Relaxed point defects in GdZn (Pm-3m)

Each is one defect in a periodic cell, named by the atoms that it adds and removes. Nearby atoms may have rearranged, and its site needn't be the most stable one. Unless it was free, the lattice is the bulk crystal's, which may come from another functional.

One Gd vacancy (Gd26Zn27, net moment 201.7 μB), relaxed in r2SCAN:
53
Lattice="10.7509 0 0 0 10.7509 0 0 0 10.7509" pbc="T T T"
Gd 3.478 0 0
Gd 7.273 0 0
Gd 0 3.478 0
Gd 3.575 3.575 0
Gd 7.175 3.575 0
Gd 3.575 7.175 0
Gd 7.175 7.175 0
Gd 0 7.273 0
Zn 1.788 1.788 1.788
Zn 5.375 1.761 1.761
Zn 8.963 1.788 1.788
Zn 1.761 5.375 1.761
Zn 5.375 5.375 1.799
Zn 8.99 5.375 1.761
Zn 1.788 8.963 1.788
Zn 5.375 8.99 1.761
Zn 8.963 8.963 1.788
Gd 0 0 3.478
Gd 3.575 0 3.575
Gd 7.175 0 3.575
Gd 0 3.575 3.575
Gd 3.578 3.578 3.578
Gd 7.173 3.578 3.578
Gd 0 7.175 3.575
Gd 3.578 7.173 3.578
Gd 7.173 7.173 3.578
Zn 1.761 1.761 5.375
Zn 5.375 1.799 5.375
Zn 8.99 1.761 5.375
Zn 1.799 5.375 5.375
Zn 5.375 5.375 5.375
Zn 8.952 5.375 5.375
Zn 1.761 8.99 5.375
Zn 5.375 8.952 5.375
Zn 8.99 8.99 5.375
Gd 3.575 0 7.175
Gd 7.175 0 7.175
Gd 0 3.575 7.175
Gd 3.578 3.578 7.173
Gd 7.173 3.578 7.173
Gd 0 7.175 7.175
Gd 3.578 7.173 7.173
Gd 7.173 7.173 7.173
Gd 0 0 7.273
Zn 1.788 1.788 8.963
Zn 5.375 1.761 8.99
Zn 8.963 1.788 8.963
Zn 1.761 5.375 8.99
Zn 5.375 5.375 8.952
Zn 8.99 5.375 8.99
Zn 1.788 8.963 8.963
Zn 5.375 8.99 8.99
Zn 8.963 8.963 8.963

One Zn vacancy (Gd27Zn26, net moment 209.6 μB), relaxed in r2SCAN:
53
Lattice="10.7509 0 0 0 10.7509 0 0 0 10.7509" pbc="T T T"
Gd 0.018 0.018 0.018
Gd 3.565 0.018 0.018
Gd 0.018 3.565 0.018
Gd 3.565 3.565 0.018
Gd 7.167 7.167 0.004
Zn 5.42 1.792 1.792
Zn 8.914 1.792 1.792
Zn 1.792 5.42 1.792
Zn 5.362 5.362 1.792
Zn 8.973 5.362 1.792
Zn 1.792 8.914 1.792
Zn 5.362 8.973 1.792
Zn 8.973 8.973 1.792
Gd 0.018 0.018 3.565
Gd 3.565 0.018 3.565
Gd 0.018 3.565 3.565
Gd 3.565 3.565 3.565
Gd 7.167 3.591 3.591
Gd 3.591 7.167 3.591
Gd 7.167 7.167 3.58
Gd 10.743 7.167 3.591
Gd 7.167 10.743 3.591
Zn 1.792 1.792 5.42
Zn 5.362 1.792 5.362
Zn 8.973 1.792 5.362
Zn 1.792 5.362 5.362
Zn 5.367 5.367 5.367
Zn 8.967 5.367 5.367
Zn 1.792 8.973 5.362
Zn 5.367 8.967 5.367
Zn 8.967 8.967 5.367
Gd 7.167 0.004 7.167
Gd 3.591 3.591 7.167
Gd 7.167 3.58 7.167
Gd 10.743 3.591 7.167
Gd 0.004 7.167 7.167
Gd 3.58 7.167 7.167
Gd 7.167 7.167 7.167
Gd 3.591 10.743 7.167
Gd 10.743 10.743 7.167
Zn 1.792 1.792 8.914
Zn 5.362 1.792 8.973
Zn 8.973 1.792 8.973
Zn 1.792 5.362 8.973
Zn 5.367 5.367 8.967
Zn 8.967 5.367 8.967
Zn 1.792 8.973 8.973
Zn 5.367 8.967 8.967
Zn 8.967 8.967 8.967
Gd 7.167 3.591 10.743
Gd 3.591 7.167 10.743
Gd 10.743 7.167 10.743
Gd 7.167 10.743 10.743
